Relaxed structures from a DFT study of an N vacancy near the interface of Si2N2O on Si(001)

They can include metastable forms and reference structures, such as a clean host or a free molecule. Learned potentials proposed many of the starting structures, and made any amorphous part.

A reaction's end (H9N49O25Si161, charge +2), relaxed in r2SCAN:
244
Lattice="11.5491 0 0 0 11.5491 0 -0.0578 0.2343 28.0609" pbc="T T T"
O 7.359 7.526 0.112
N 11.326 0.211 0.155
N 3.49 3.303 0.343
Si 9.497 3.898 0.725
Si 6.538 11.463 0.654
Si 1.37 0.319 0.885
Si 5.077 3.675 0.926
Si 5.889 7.655 0.859
Si 1.373 7.775 0.901
Si 9.704 0.082 0.967
Si 10.478 7.808 0.994
Si 2.074 4.011 1.123
Si 5.801 1.791 2.122
Si 9.62 5.868 2.084
Si 5.955 9.649 2.125
Si 1.894 9.804 2.062
Si 5.579 5.713 2.176
Si 9.526 2.051 2.256
Si 9.761 9.669 2.264
Si 1.672 2.082 2.414
Si 1.923 5.974 2.356
Si 7.637 5.816 3.438
Si 3.892 9.764 3.391
Si 3.799 1.908 3.494
Si 7.621 1.984 3.589
Si 11.473 5.78 3.594
Si 7.787 9.627 3.576
Si 0.092 9.752 3.631
Si 11.36 2.037 3.744
Si 3.825 5.929 3.684
Si 3.825 0.047 4.908
Si 3.824 3.885 4.879
Si 7.66 3.942 4.899
Si 7.679 7.704 4.915
Si 11.531 7.764 4.928
Si 3.857 7.895 4.924
Si 7.695 11.585 4.926
Si 11.512 0.08 5.031
Si 11.474 3.953 5.054
Si 1.923 0.082 6.313
Si 5.755 0.072 6.268
Si 9.574 0.059 6.345
Si 1.922 3.9 6.283
Si 5.739 3.94 6.255
Si 9.534 3.94 6.335
Si 1.918 7.791 6.283
Si 5.765 7.81 6.299
Si 9.598 7.757 6.299
Si 5.755 2.018 7.624
Si 1.925 5.837 7.629
Si 5.729 5.851 7.642
Si 1.915 2.005 7.67
Si 9.576 2.006 7.677
Si 9.579 5.849 7.691
Si 1.894 9.706 7.667
Si 5.758 9.73 7.668
Si 9.572 9.685 7.688
Si 3.845 2.036 9.006
Si 7.653 2.022 9.024
Si 11.521 2.017 9.01
Si -0.007 5.812 8.994
Si 3.819 5.827 9.02
Si 7.643 5.842 9.031
Si 3.828 9.73 9.023
Si 11.52 9.71 9.024
Si 7.654 9.736 9.055
Si -0.016 7.747 10.323
Si 3.818 7.772 10.332
Si 3.834 0.135 10.371
Si 7.657 0.13 10.412
Si 11.52 0.107 10.374
Si -0.022 3.914 10.41
Si 3.812 3.917 10.425
Si 7.656 3.919 10.421
Si 7.639 7.781 10.356
Si 9.604 0.127 11.745
Si 1.91 0.183 11.723
Si 5.717 7.739 11.709
Si 1.901 7.781 11.683
Si 9.598 7.761 11.65
Si 5.727 0.146 11.781
Si 1.885 3.918 11.815
Si 5.732 3.897 11.802
Si 9.599 3.91 11.784
Si 1.89 9.759 12.945
Si 5.691 9.691 12.987
Si 9.593 9.685 12.976
Si 5.749 5.836 13.116
Si 1.912 5.897 13.098
Si 9.565 5.892 13.059
Si 9.63 1.999 13.202
Si 1.88 2.016 13.255
Si 5.721 2.025 13.262
Si 7.639 9.574 14.26
Si 3.761 9.706 14.331
Si -0.008 9.857 14.288
Si 11.493 6.018 14.386
Si 3.836 5.834 14.494
Si 7.678 5.816 14.479
Si 7.715 1.957 14.581
Si 3.78 2.014 14.701
Si 11.512 2.06 14.696
Si 3.798 7.821 15.722
Si -0.015 8.022 15.661
Si 7.573 11.386 15.674
Si -0.001 4.212 15.832
Si 7.587 7.772 15.775
Si 7.828 3.945 15.912
Si 3.758 11.461 15.875
Si 11.406 11.523 15.948
Si 3.79 4.04 16.053
Si 9.578 8.22 16.916
Si 5.738 10.709 16.99
Si 1.877 7.903 17.079
Si 5.639 8.207 17.125
Si 5.872 3.784 17.198
Si 9.335 11.117 17.197
Si 9.768 4.429 17.341
Si 1.798 4.678 17.317
Si 1.812 11.146 17.258
O 9.205 1.003 18.008
N 1.747 6.336 18.006
N 1.952 9.482 17.97
N 9.153 9.58 18.071
N 6.053 2.31 18.18
H 10.09 3.326 18.268
N 1.977 0.75 18.545
O 1.443 3.562 18.476
Si 9.87 6.593 18.481
O 5.34 7.357 18.529
N 6.267 4.779 18.608
Si 5.856 0.663 18.744
N 8.367 7.126 19.133
Si 1.685 2.259 19.413
Si 3.503 0.545 19.538
Si 8.71 1.464 19.471
Si 6.599 3.335 19.469
Si 5.511 6.032 19.488
Si 8.431 8.809 19.528
N 11.144 7.16 19.587
H 4.851 10.022 19.596
Si 1.209 6.604 19.672
Si 1.853 9.512 19.697
N 7.286 0.537 19.834
N 8.185 3.047 19.945
H 7.999 6.628 19.94
N 3.319 2.2 19.951
N 4.105 5.231 20.085
O 6.993 9.295 20.081
O 0.297 9.738 20.15
N 2.245 7.931 20.337
O 9.996 1.159 20.424
N 2.799 10.744 20.513
Si 4.092 3.505 20.681
Si 11.007 8.461 20.74
O 5.677 3.157 20.811
N 1.328 5.359 20.79
Si 5.58 9.705 20.818
N 0.726 2.525 20.902
O 6.386 6.393 20.87
N 9.39 8.826 20.955
Si 2.966 5.507 21.323
Si 7.357 0.307 21.54
Si 10.766 2.056 21.551
N 4.807 8.38 21.598
Si 8.348 3.248 21.68
O 9.96 3.473 21.797
Si 1.292 3.922 21.774
N 3.012 3.898 21.902
Si 3.124 8.084 21.877
N 5.849 11.102 21.854
H 7.614 4.41 22.152
Si 5.998 7.289 22.202
O 0.077 8.127 22.202
Si 2.472 10.838 22.189
N 8.558 10.941 22.313
N 7.942 1.732 22.449
Si 8.723 9.266 22.463
N 2.994 6.568 22.634
O 1.071 11.453 22.68
N 7.249 8.375 22.767
O 3.55 0.202 22.9
N 2.594 9.309 22.91
Si 5.111 0.294 23.208
N 10.687 1.362 23.153
Si 9.06 0.681 23.354
N 5.149 2.012 23.356
H 6.02 2.518 23.44
N 0.771 4.264 23.434
N 5.393 6.253 23.51
Si 11.14 8.07 23.746
H 6.918 8.684 23.683
Si 0.764 1.04 23.808
N 2.138 2.103 23.933
O 7.939 6.008 23.925
N 9.799 9.167 23.878
N 10.522 6.518 23.98
Si 3.77 5.915 24.053
Si 3.828 2.549 24.27
Si 11.317 5.116 24.442
N 3.465 4.259 24.468
Si 2.219 9.385 24.579
Si 1.851 3.638 24.653
Si 6.525 5.875 24.676
N 0.935 8.215 24.825
N 5.495 11.321 24.782
Si 9.214 5.935 24.868
H 1.796 10.719 24.884
N 8.527 11.55 24.89
N 9.887 4.35 25.047
H 5.347 10.362 25.069
O 6.55 4.375 25.256
Si 9.213 10.019 25.256
O 0.511 0.654 25.375
N 3.245 6.742 25.476
O 3.483 9.286 25.666
O 6.422 7.031 25.83
N 4.096 1.997 25.94
N 0.676 5.548 25.894
Si 1.539 6.99 25.885
O 8.064 9.145 26.033
Si 5.412 0.922 26.053
N 6.852 1.905 26.17
N 9.786 1.719 26.337
N 1.597 3.206 26.33
O 8.917 6.663 26.293
O 10.379 10.463 26.313
Si 8.258 0.948 26.352
Si 10.967 0.451 26.516
Si 9.766 3.413 26.459
Si 6.878 3.561 26.633
Si 7.692 7.686 26.609
Si 3.568 7.973 26.64
Si 2.923 2.4 27.116
Si 0.792 4.41 27.248
N 8.371 3.848 27.389
N 2 7.724 27.392
O 5.438 11.608 27.452
O 5.786 4.191 27.605
H 10.009 8.2 27.649
N 10.79 3.968 27.714
O 4.722 8.098 27.734
O 2.397 0.988 27.79
N 8.141 0.254 28.006

A reaction's end (H9N49O25Si161, charge +2), relaxed in r2SCAN:
244
Lattice="11.5491 0 0 0 11.5491 0 -0.0578 0.2343 28.0609" pbc="T T T"
N 11.328 0.22 0.143
O 7.349 7.557 0.114
N 3.49 3.315 0.334
Si 6.539 11.477 0.708
Si 9.514 3.896 0.758
Si 1.375 0.315 0.897
Si 5.088 3.7 0.903
Si 5.877 7.674 0.886
Si 1.357 7.783 0.915
Si 9.712 0.083 0.991
Si 10.471 7.808 0.992
Si 2.075 4.014 1.14
Si 5.819 1.825 2.102
Si 9.621 5.872 2.086
Si 5.957 9.659 2.142
Si 1.893 9.809 2.057
Si 5.576 5.72 2.164
Si 9.541 2.046 2.263
Si 9.759 9.668 2.263
Si 1.668 2.078 2.408
Si 1.92 5.982 2.353
Si 7.635 5.822 3.438
Si 3.887 9.769 3.399
Si 3.806 1.926 3.481
Si 7.628 1.997 3.59
Si 11.475 5.782 3.598
Si 7.793 9.626 3.589
Si 0.09 9.75 3.631
Si 3.823 5.936 3.681
Si 11.368 2.042 3.753
Si 7.696 0.045 4.916
Si 3.823 0.061 4.892
Si 3.828 3.892 4.866
Si 7.666 3.948 4.892
Si 7.679 7.705 4.917
Si 11.532 7.767 4.924
Si 3.861 7.899 4.918
Si 11.511 0.079 5.022
Si 11.474 3.955 5.049
Si 5.738 3.947 6.245
Si 1.922 0.085 6.303
Si 5.753 0.073 6.257
Si 9.574 0.059 6.338
Si 1.923 3.907 6.273
Si 9.537 3.947 6.333
Si 1.92 7.792 6.279
Si 5.764 7.81 6.3
Si 9.6 7.753 6.299
Si 5.756 2.022 7.608
Si 1.929 5.836 7.62
Si 5.729 5.85 7.636
Si 1.914 2.011 7.657
Si 9.576 2.008 7.665
Si 9.581 5.848 7.691
Si 1.895 9.71 7.657
Si 5.756 9.734 7.66
Si 9.569 9.685 7.68
Si 3.842 2.037 8.992
Si 7.652 2.019 9.01
Si 11.52 2.015 9
Si -0.003 5.814 8.991
Si 3.817 5.829 9.014
Si 7.644 5.844 9.026
Si 3.826 9.728 9.018
Si 7.652 9.733 9.049
Si 11.521 9.707 9.015
Si -0.013 7.745 10.322
Si 3.816 7.768 10.327
Si 3.832 0.14 10.362
Si 7.654 0.131 10.402
Si 11.52 0.105 10.365
Si -0.02 3.912 10.405
Si 3.812 3.917 10.415
Si 7.657 3.913 10.409
Si 7.636 7.778 10.352
Si 9.596 7.76 11.641
Si 9.601 0.122 11.73
Si 1.907 0.176 11.716
Si 5.713 7.737 11.699
Si 1.904 7.777 11.683
Si 5.724 0.142 11.767
Si 1.886 3.913 11.809
Si 5.732 3.894 11.784
Si 9.596 3.907 11.774
Si 1.894 9.756 12.95
Si 5.686 9.688 12.975
Si 9.594 9.683 12.969
Si 5.748 5.828 13.102
Si 1.912 5.891 13.098
Si 9.568 5.888 13.051
Si 1.877 2.009 13.249
Si 5.719 2.026 13.248
Si 9.636 1.989 13.19
Si 7.628 9.576 14.236
Si 3.77 9.693 14.326
Si -0.013 9.844 14.275
Si 11.488 6.005 14.377
Si 3.845 5.812 14.478
Si 7.674 5.815 14.462
Si 7.713 1.957 14.552
Si 3.783 2.002 14.682
Si 11.509 2.053 14.684
Si 3.794 7.797 15.711
Si -0.014 8.01 15.652
Si 7.58 11.389 15.652
Si 0.002 4.202 15.834
Si 7.582 7.774 15.756
Si 7.835 3.938 15.892
Si 3.757 11.458 15.872
Si 11.415 11.512 15.939
Si 3.789 4.019 16.044
Si 9.566 8.23 16.889
Si 1.873 7.868 17.047
Si 5.746 10.686 16.963
Si 5.632 8.19 17.105
Si 9.341 11.145 17.149
Si 5.88 3.758 17.152
Si 1.819 11.117 17.225
Si 9.761 4.44 17.329
Si 1.802 4.644 17.299
O 9.217 1.033 17.988
N 1.735 6.305 18.009
N 1.976 9.449 17.951
N 9.14 9.613 18.059
N 6.069 2.291 18.185
H 10.078 3.369 18.302
O 1.47 3.534 18.489
Si 9.837 6.615 18.461
O 5.335 7.356 18.543
N 1.99 0.703 18.555
N 6.261 4.758 18.583
Si 5.911 0.636 18.695
N 8.35 7.172 19.168
Si 8.739 1.516 19.433
Si 1.706 2.224 19.402
Si 5.482 5.996 19.427
Si 3.515 0.504 19.494
Si 6.595 3.333 19.457
Si 8.425 8.865 19.474
Si 1.184 6.574 19.647
N 11.129 7.172 19.587
Si 1.899 9.476 19.655
N 7.32 0.572 19.848
N 3.343 2.149 19.959
N 8.188 3.078 19.954
H 8.006 6.678 19.984
O 6.93 9.383 20.047
N 4.089 5.206 20.066
O 0.357 9.752 20.148
N 2.252 7.897 20.333
O 9.98 1.163 20.434
N 2.913 10.663 20.482
Si 4.09 3.481 20.669
Si 11.025 8.489 20.699
O 5.681 3.153 20.815
N 1.304 5.348 20.799
N 0.747 2.494 20.899
O 6.357 6.308 20.863
N 9.401 8.917 20.915
H 5.249 11.528 21.139
Si 2.947 5.486 21.298
Si 6.074 9.433 21.411
Si 7.472 0.44 21.526
Si 10.789 2.047 21.543
N 4.82 8.342 21.64
Si 8.395 3.309 21.669
O 10.008 3.482 21.785
Si 1.285 3.902 21.772
N 3.008 3.882 21.891
Si 3.096 8.069 21.862
N 5.888 11.169 21.874
Si 2.509 10.819 22.145
H 7.683 4.475 22.162
Si 5.888 7.087 22.196
O 0.055 8.173 22.186
Si 8.846 9.357 22.44
N 8.541 10.997 22.352
N 7.981 1.806 22.484
N 3.025 6.551 22.615
N 7.128 8.579 22.591
O 1.125 11.469 22.639
O 3.618 0.202 22.808
N 2.627 9.308 22.903
N 10.713 1.348 23.145
Si 5.096 0.358 23.343
Si 9.082 0.74 23.418
N 5.168 2.049 23.399
N 0.755 4.234 23.435
N 5.384 6.178 23.547
H 6.041 2.537 23.563
H 6.84 8.806 23.551
Si 11.152 8.068 23.735
Si 0.795 1.025 23.805
N 2.162 2.09 23.941
O 7.918 6.191 23.896
N 9.787 9.166 23.874
N 10.525 6.523 23.955
Si 3.732 5.901 24.077
Si 3.823 2.571 24.323
Si 11.302 5.109 24.438
N 3.44 4.26 24.482
Si 2.228 9.382 24.575
Si 1.824 3.623 24.673
Si 6.548 5.891 24.714
Si 9.202 5.972 24.844
N 0.939 8.22 24.808
H 1.826 10.729 24.847
N 5.474 11.3 24.848
N 8.504 11.568 24.898
N 9.842 4.378 25.026
O 6.684 4.386 25.234
H 5.143 10.388 25.154
Si 9.193 10.039 25.27
O 0.51 0.629 25.356
N 3.236 6.762 25.466
O 3.493 9.288 25.655
O 6.392 7.047 25.843
N 0.683 5.536 25.868
Si 1.53 6.991 25.892
N 4.096 2.004 25.964
O 8.033 9.142 25.985
Si 5.414 0.941 26.127
N 6.848 1.914 26.166
N 9.791 1.738 26.294
N 1.581 3.192 26.335
O 8.889 6.673 26.275
O 10.376 10.473 26.289
Si 8.261 0.966 26.395
Si 10.974 0.466 26.523
Si 9.751 3.435 26.461
Si 7.674 7.701 26.627
Si 6.893 3.57 26.652
Si 3.556 7.981 26.66
Si 2.912 2.402 27.151
Si 0.795 4.411 27.265
N 8.369 3.839 27.414
N 1.986 7.734 27.381
O 5.746 4.221 27.532
O 5.433 11.611 27.491
H 10.004 8.204 27.641
N 10.78 3.998 27.692
O 4.721 8.114 27.729
O 2.394 0.975 27.776
N 8.143 0.267 28.009

A reaction's end (H9N49O25Si161, charge +2), relaxed in r2SCAN:
244
Lattice="11.5491 0 0 0 11.5491 0 -0.0578 0.2343 28.0609" pbc="T T T"
N 11.326 0.224 0.14
O 7.354 7.553 0.116
N 3.49 3.32 0.339
Si 6.536 11.478 0.692
Si 9.509 3.892 0.752
Si 1.373 0.32 0.893
Si 5.09 3.701 0.902
Si 5.88 7.674 0.885
Si 1.36 7.784 0.917
Si 9.708 0.083 0.981
Si 10.473 7.806 0.991
Si 2.074 4.016 1.142
Si 5.818 1.822 2.097
Si 9.621 5.869 2.082
Si 5.958 9.662 2.135
Si 1.891 9.812 2.054
Si 5.577 5.72 2.163
Si 9.536 2.043 2.26
Si 9.758 9.669 2.258
Si 1.667 2.079 2.408
Si 1.92 5.983 2.356
Si 7.636 5.82 3.436
Si 3.888 9.768 3.394
Si 3.806 1.923 3.478
Si 7.625 1.994 3.588
Si 11.474 5.781 3.597
Si 7.791 9.626 3.584
Si 0.088 9.75 3.628
Si 3.825 5.934 3.681
Si 11.365 2.04 3.75
Si 7.695 0.043 4.915
Si 3.823 0.059 4.89
Si 3.828 3.889 4.863
Si 7.666 3.946 4.89
Si 7.678 7.705 4.913
Si 11.531 7.767 4.921
Si 3.861 7.898 4.916
Si 11.509 0.078 5.021
Si 11.472 3.953 5.047
Si 5.737 3.944 6.244
Si 1.922 0.082 6.301
Si 5.752 0.07 6.256
Si 9.573 0.057 6.337
Si 1.923 3.903 6.27
Si 9.536 3.945 6.332
Si 1.92 7.79 6.276
Si 5.764 7.807 6.298
Si 9.599 7.752 6.297
Si 5.755 2.019 7.607
Si 1.929 5.833 7.617
Si 5.728 5.847 7.634
Si 1.914 2.008 7.655
Si 9.575 2.006 7.664
Si 9.58 5.846 7.689
Si 1.894 9.707 7.655
Si 5.755 9.731 7.659
Si 9.569 9.683 7.679
Si 3.841 2.033 8.992
Si 7.651 2.017 9.01
Si 11.52 2.012 8.999
Si -0.003 5.811 8.989
Si 3.816 5.824 9.012
Si 7.642 5.841 9.024
Si 3.825 9.723 9.017
Si 7.651 9.73 9.048
Si 11.521 9.704 9.014
Si -0.013 7.743 10.32
Si 3.815 7.763 10.326
Si 3.832 0.135 10.362
Si 7.654 0.128 10.401
Si 11.52 0.102 10.364
Si -0.02 3.908 10.404
Si 3.811 3.912 10.416
Si 7.657 3.91 10.408
Si 7.634 7.776 10.351
Si 9.596 7.754 11.638
Si 9.601 0.118 11.729
Si 1.907 0.172 11.716
Si 5.711 7.734 11.698
Si 1.904 7.773 11.683
Si 5.724 0.138 11.767
Si 1.884 3.909 11.81
Si 5.732 3.889 11.785
Si 9.596 3.903 11.773
Si 5.685 9.684 12.975
Si 9.596 9.677 12.965
Si 1.894 9.752 12.951
Si 5.745 5.825 13.101
Si 1.906 5.888 13.099
Si 9.568 5.884 13.05
Si 5.721 2.021 13.249
Si 9.637 1.985 13.19
Si 1.879 2.004 13.251
Si 7.63 9.563 14.23
Si 3.771 9.697 14.33
Si -0.014 9.833 14.274
Si 11.482 5.998 14.383
Si 3.84 5.818 14.474
Si 7.673 5.807 14.458
Si 7.716 1.948 14.555
Si 3.786 2.006 14.684
Si 11.509 2.043 14.685
Si 7.595 11.374 15.649
Si 3.786 7.8 15.711
Si -0.019 8.004 15.66
Si 0.008 4.189 15.836
Si 7.579 7.763 15.754
Si 7.836 3.931 15.891
Si 3.753 11.466 15.88
Si 11.421 11.498 15.938
Si 3.786 4.029 16.042
Si 9.558 8.203 16.9
Si 5.759 10.667 16.942
Si 5.875 3.783 17.147
Si 1.871 7.877 17.054
Si 5.627 8.173 17.103
Si 9.352 11.096 17.147
Si 1.813 11.127 17.242
Si 9.766 4.418 17.327
Si 1.805 4.652 17.303
O 9.218 0.986 17.99
N 1.744 6.311 18.008
N 1.97 9.457 17.956
N 9.119 9.578 18.087
N 6.032 2.3 18.174
H 10.058 3.337 18.304
O 1.469 3.548 18.494
Si 9.854 6.583 18.466
O 5.342 7.35 18.544
N 1.961 0.717 18.569
Si 5.738 0.664 18.622
N 6.273 4.762 18.59
N 8.353 7.105 19.174
Si 8.801 1.519 19.429
Si 1.695 2.241 19.414
Si 6.571 3.326 19.45
Si 5.492 6 19.444
Si 3.476 0.504 19.525
Si 8.427 8.785 19.504
N 11.137 7.153 19.587
H 7.534 11.072 19.59
Si 1.201 6.577 19.652
Si 1.887 9.478 19.663
N 7.368 0.501 19.836
N 3.326 2.151 19.979
N 8.142 3.003 19.965
H 8.024 6.603 19.992
N 4.102 5.2 20.073
O 6.955 9.394 20.07
O 0.336 9.736 20.144
N 2.256 7.904 20.334
O 10.034 1.181 20.419
N 2.89 10.668 20.484
Si 4.086 3.475 20.689
Si 11.029 8.463 20.71
O 5.677 3.128 20.809
N 1.323 5.356 20.803
N 0.749 2.526 20.912
O 6.363 6.326 20.869
N 9.398 8.849 20.934
Si 2.964 5.497 21.308
Si 6.046 9.52 21.448
Si 7.417 0.406 21.632
Si 10.799 2.075 21.555
N 4.827 8.365 21.636
Si 8.367 3.284 21.68
O 9.976 3.491 21.768
Si 1.299 3.921 21.79
N 3.018 3.896 21.908
Si 3.111 8.084 21.866
N 5.939 11.148 21.947
H 7.642 4.457 22.138
Si 5.908 7.13 22.2
O 0.07 8.16 22.193
Si 2.512 10.832 22.155
N 8.639 11.005 22.301
Si 8.846 9.347 22.445
N 7.977 1.793 22.501
N 3.032 6.564 22.618
N 7.132 8.582 22.595
O 1.114 11.471 22.64
O 3.594 0.231 22.813
N 2.626 9.317 22.906
N 10.726 1.384 23.153
Si 5.108 0.346 23.273
Si 9.118 0.73 23.411
N 5.167 2.052 23.388
N 0.762 4.249 23.443
N 5.392 6.199 23.541
H 6.038 2.535 23.572
H 6.846 8.82 23.553
Si 11.159 8.065 23.741
Si 0.808 1.034 23.807
N 2.163 2.102 23.941
O 7.924 6.18 23.893
N 9.792 9.157 23.878
N 10.529 6.522 23.96
Si 3.744 5.91 24.078
Si 3.834 2.569 24.316
N 3.451 4.267 24.482
Si 11.307 5.113 24.45
Si 2.23 9.388 24.578
Si 1.837 3.632 24.677
Si 6.55 5.894 24.709
Si 9.204 5.969 24.846
N 0.943 8.221 24.813
N 5.443 11.325 24.826
H 1.819 10.732 24.852
N 8.513 11.558 24.879
N 9.847 4.375 25.028
H 5.16 10.398 25.126
O 6.678 4.388 25.232
Si 9.199 10.032 25.269
O 0.512 0.635 25.356
N 3.24 6.763 25.471
O 3.489 9.291 25.661
O 6.399 7.047 25.842
N 0.679 5.545 25.883
Si 1.534 6.994 25.898
N 4.098 2.02 25.965
O 8.041 9.143 25.993
Si 5.404 0.937 26.104
N 6.847 1.911 26.155
N 9.787 1.732 26.285
N 1.584 3.201 26.337
O 8.893 6.671 26.276
O 10.381 10.473 26.288
Si 8.256 0.962 26.378
Si 10.974 0.467 26.519
Si 9.75 3.429 26.459
Si 6.89 3.565 26.644
Si 7.679 7.699 26.627
Si 3.559 7.985 26.661
Si 2.916 2.41 27.149
Si 0.792 4.413 27.269
N 8.367 3.835 27.409
N 1.991 7.735 27.387
O 5.749 4.218 27.534
O 5.431 11.615 27.479
H 10.01 8.201 27.64
N 10.779 3.986 27.694
O 4.725 8.114 27.73
O 2.394 0.983 27.776
N 8.142 0.265 27.997

A reaction's end (H9N49O25Si161, charge +2), relaxed in r2SCAN:
244
Lattice="11.5491 0 0 0 11.5491 0 -0.0578 0.2343 28.0609" pbc="T T T"
N 11.321 0.212 0.15
O 7.352 7.531 0.12
N 3.493 3.31 0.337
Si 9.505 3.885 0.749
Si 6.531 11.464 0.673
Si 1.372 0.312 0.895
Si 5.092 3.692 0.899
Si 5.881 7.654 0.889
Si 1.358 7.771 0.919
Si 9.7 0.077 0.984
Si 10.471 7.8 0.992
Si 2.077 4.007 1.141
Si 5.815 1.81 2.088
Si 9.621 5.862 2.081
Si 5.954 9.653 2.125
Si 1.89 9.803 2.052
Si 5.58 5.706 2.17
Si 9.533 2.039 2.26
Si 9.754 9.663 2.257
Si 1.666 2.072 2.408
Si 1.921 5.973 2.358
Si 7.638 5.814 3.439
Si 3.888 9.764 3.39
Si 3.806 1.92 3.475
Si 7.62 1.989 3.584
Si 11.473 5.776 3.597
Si 7.786 9.622 3.58
Si 0.086 9.747 3.625
Si 11.363 2.039 3.749
Si 3.825 5.93 3.682
Si 3.824 0.056 4.885
Si 3.827 3.885 4.863
Si 7.666 3.94 4.889
Si 7.677 7.702 4.911
Si 11.53 7.765 4.92
Si 3.861 7.896 4.913
Si 7.694 11.588 4.912
Si 11.509 0.076 5.018
Si 11.472 3.95 5.049
Si 5.738 3.944 6.242
Si 1.923 0.084 6.296
Si 5.752 0.071 6.253
Si 9.573 0.058 6.335
Si 1.923 3.905 6.271
Si 9.535 3.944 6.334
Si 1.921 7.791 6.273
Si 5.764 7.808 6.296
Si 9.599 7.753 6.295
Si 5.756 2.02 7.604
Si 1.931 5.837 7.617
Si 5.729 5.849 7.632
Si 1.916 2.009 7.653
Si 9.576 2.006 7.665
Si 9.579 5.849 7.69
Si 1.897 9.71 7.651
Si 5.757 9.734 7.656
Si 9.57 9.685 7.678
Si 3.844 2.037 8.99
Si 7.65 2.021 9.009
Si 11.523 2.015 8.997
Si -0.001 5.818 8.988
Si 3.82 5.832 9.012
Si 7.64 5.848 9.024
Si 3.828 9.73 9.014
Si 7.651 9.736 9.046
Si 11.525 9.709 9.01
Si -0.006 7.751 10.32
Si 3.823 7.774 10.326
Si 3.836 0.141 10.36
Si 7.654 0.133 10.4
Si 11.525 0.106 10.362
Si -0.015 3.913 10.4
Si 3.815 3.919 10.412
Si 7.655 3.916 10.407
Si 7.632 7.784 10.351
Si 9.596 7.765 11.63
Si 9.603 0.125 11.724
Si 1.913 0.18 11.715
Si 1.914 7.782 11.683
Si 5.714 7.752 11.709
Si 5.725 0.147 11.769
Si 1.89 3.917 11.807
Si 5.732 3.9 11.786
Si 9.599 3.911 11.764
Si 9.577 5.894 13.037
Si 5.685 9.704 12.995
Si 9.595 9.686 12.96
Si 1.903 9.762 12.95
Si 5.746 5.838 13.104
Si 1.919 5.896 13.098
Si 1.884 2.013 13.248
Si 5.72 2.03 13.25
Si 9.643 1.994 13.179
Si 7.638 9.576 14.245
Si -0.011 9.836 14.259
Si 7.686 5.825 14.443
Si 11.491 6.013 14.368
Si 3.765 9.717 14.353
Si 7.721 1.964 14.542
Si 3.848 5.823 14.488
Si 3.786 2.016 14.692
Si 11.513 2.061 14.675
Si 3.786 7.811 15.722
Si -0.012 8.013 15.652
Si 7.611 11.403 15.662
Si 0.013 4.21 15.822
Si 7.604 7.768 15.756
Si 7.866 3.951 15.866
Si 3.735 11.488 15.916
Si 11.408 11.508 15.905
Si 3.803 4.029 16.061
Si 9.578 8.233 16.904
Si 5.738 10.644 16.908
Si 5.925 3.782 17.133
Si 1.864 7.882 17.062
Si 5.648 8.146 17.096
Si 9.374 11.138 17.172
Si 9.772 4.444 17.313
Si 1.803 4.67 17.298
Si 1.757 11.127 17.254
O 9.314 1.042 18.001
N 1.726 6.32 18.015
N 1.93 9.464 17.972
N 6.183 2.273 18.132
N 9.135 9.607 18.072
H 10.085 3.367 18.28
Si 6.324 0.627 18.501
O 1.44 3.568 18.484
Si 9.826 6.599 18.46
O 5.336 7.316 18.521
N 1.802 0.708 18.607
N 6.287 4.736 18.588
N 8.321 7.153 19.131
H 4.629 11.642 19.117
Si 1.637 2.272 19.412
Si 6.648 3.313 19.448
Si 5.497 5.976 19.435
Si 8.862 1.53 19.463
Si 8.387 8.844 19.486
Si 3.235 0.457 19.591
N 11.099 7.103 19.614
Si 1.175 6.559 19.666
Si 1.796 9.448 19.68
N 7.464 0.54 19.809
N 3.309 2.12 19.918
N 8.233 3.071 19.963
N 4.105 5.163 20.038
H 7.985 6.661 19.952
O 6.904 9.381 20.03
O 0.244 9.697 20.12
N 2.212 7.895 20.344
O 10.087 1.186 20.452
N 2.753 10.64 20.533
Si 4.096 3.436 20.651
Si 10.966 8.424 20.722
O 5.685 3.083 20.754
N 1.337 5.333 20.801
N 0.756 2.528 20.934
O 6.345 6.322 20.863
N 9.344 8.82 20.936
Si 2.985 5.467 21.286
Si 6.025 9.53 21.402
Si 7.444 0.38 21.524
Si 10.81 2.083 21.603
N 4.801 8.371 21.611
Si 8.391 3.288 21.691
O 9.998 3.501 21.825
Si 1.317 3.914 21.806
N 3.041 3.863 21.884
Si 3.095 8.069 21.864
N 5.936 11.164 21.879
H 7.64 4.443 22.16
Si 5.891 7.145 22.187
O 0.041 8.158 22.198
Si 2.472 10.798 22.216
N 8.629 10.991 22.298
Si 8.813 9.337 22.448
N 7.985 1.773 22.457
N 3.042 6.538 22.594
N 7.096 8.59 22.583
O 1.085 11.434 22.711
O 3.59 0.218 22.777
N 2.621 9.281 22.94
Si 5.117 0.348 23.218
N 10.717 1.379 23.189
Si 9.089 0.718 23.396
N 5.156 2.052 23.359
N 0.776 4.251 23.449
H 6.028 2.542 23.51
N 5.389 6.209 23.535
H 6.789 8.848 23.53
Si 0.791 1.03 23.845
Si 11.138 8.059 23.751
N 2.156 2.095 23.941
O 7.924 6.183 23.89
N 9.762 9.137 23.884
N 10.527 6.509 23.962
Si 3.744 5.901 24.067
Si 3.833 2.558 24.303
N 3.455 4.257 24.474
Si 11.304 5.102 24.451
Si 2.224 9.367 24.611
Si 1.843 3.628 24.685
Si 6.548 5.9 24.701
Si 9.2 5.959 24.846
N 0.921 8.214 24.83
N 5.441 11.327 24.781
H 1.827 10.716 24.88
N 8.499 11.552 24.879
N 9.844 4.364 25.027
H 5.18 10.394 25.079
O 6.674 4.394 25.227
Si 9.184 10.028 25.27
O 0.531 0.635 25.397
N 3.227 6.757 25.456
O 3.487 9.279 25.689
O 6.395 7.049 25.838
N 0.674 5.529 25.886
Si 1.523 6.98 25.899
N 4.098 2.007 25.953
O 8.034 9.144 26.014
Si 5.408 0.926 26.075
N 6.845 1.91 26.145
N 9.786 1.722 26.291
N 1.591 3.194 26.341
O 8.889 6.664 26.275
O 10.375 10.467 26.282
Si 8.252 0.956 26.372
Si 10.967 0.456 26.531
Si 9.748 3.418 26.458
Si 6.887 3.563 26.636
Si 7.675 7.693 26.629
Si 3.557 7.959 26.667
Si 2.922 2.397 27.146
Si 0.79 4.401 27.272
N 8.364 3.829 27.405
N 1.989 7.707 27.392
O 5.442 11.595 27.447
O 5.748 4.215 27.531
H 10.01 8.192 27.64
N 10.778 3.973 27.695
O 4.719 8.074 27.74
O 2.396 0.975 27.781
N 8.139 0.26 27.995
